Relaxed point defects in TaGe (P213)

Each is one defect in a periodic cell, named by the atoms that it adds and removes. Nearby atoms may have rearranged, and its site needn't be the most stable one. Unless it was free, the lattice is the bulk crystal's, which may come from another functional.

One interstitial Si atom (Ge32SiTa32), relaxed in r2SCAN with the lattice free:
65
Lattice="10.2599 -0.0259 0.0261 -0.0258 10.2602 0.0258 0.0262 0.0259 10.2598" pbc="T T T"
Ge 2.963 9.463 0.233
Ge 3.032 4.599 0.517
Ge 8.14 4.627 0.507
Ge 8.2 9.723 0.516
Ta 5.736 0.519 0.591
Ta 0.611 0.578 0.564
Ta 0.534 5.695 0.587
Ta 5.65 5.672 0.6
Si 3.426 0.857 1.708
Ta 4.542 3.166 2.046
Ta 9.579 3.164 2.014
Ta 4.544 8.301 2.013
Ta 9.692 8.253 2.031
Ge 7.167 2.046 2.102
Ge 1.773 2.361 2.141
Ge 2.06 7.204 2.065
Ge 7.184 7.155 2.092
Ge 9.774 0.5 3.074
Ge 9.742 5.629 3.098
Ge 4.644 5.656 3.101
Ta 7.121 4.545 3.17
Ta 1.997 4.662 3.209
Ta 7.206 9.616 3.163
Ta 1.951 9.666 3.183
Ge 4.928 0.419 3.362
Ta 3.147 2 4.522
Ta 8.264 1.977 4.599
Ta 3.129 7.148 4.571
Ta 8.248 7.118 4.598
Ge 0.481 3.103 4.658
Ge 5.635 3.064 4.692
Ge 0.475 8.191 4.658
Ge 5.647 8.166 4.679
Ge 3.069 9.777 5.646
Ta 0.589 0.585 5.676
Ge 3.068 4.64 5.669
Ge 8.189 4.625 5.662
Ta 0.562 5.704 5.706
Ta 5.706 5.692 5.726
Ge 8.199 9.753 5.677
Ta 5.76 0.576 5.815
Ge 2.059 2.1 7.168
Ta 4.56 3.107 7.153
Ta 9.693 3.136 7.158
Ge 2.062 7.199 7.195
Ge 7.195 7.189 7.231
Ta 4.547 8.251 7.155
Ta 9.688 8.253 7.172
Ge 7.223 2.083 7.254
Ge 4.642 0.488 8.226
Ge 9.751 0.498 8.21
Ge 4.652 5.597 8.197
Ge 9.758 5.619 8.225
Ta 1.926 9.713 8.188
Ta 1.99 4.578 8.279
Ta 7.126 4.556 8.294
Ta 7.115 9.68 8.298
Ta 3.114 1.999 9.658
Ta 8.267 1.99 9.743
Ta 3.145 7.036 9.66
Ta 8.262 7.124 9.714
Ge 0.475 8.197 9.747
Ge 0.468 3.092 9.759
Ge 5.625 3.056 9.794
Ge 5.634 8.159 9.784
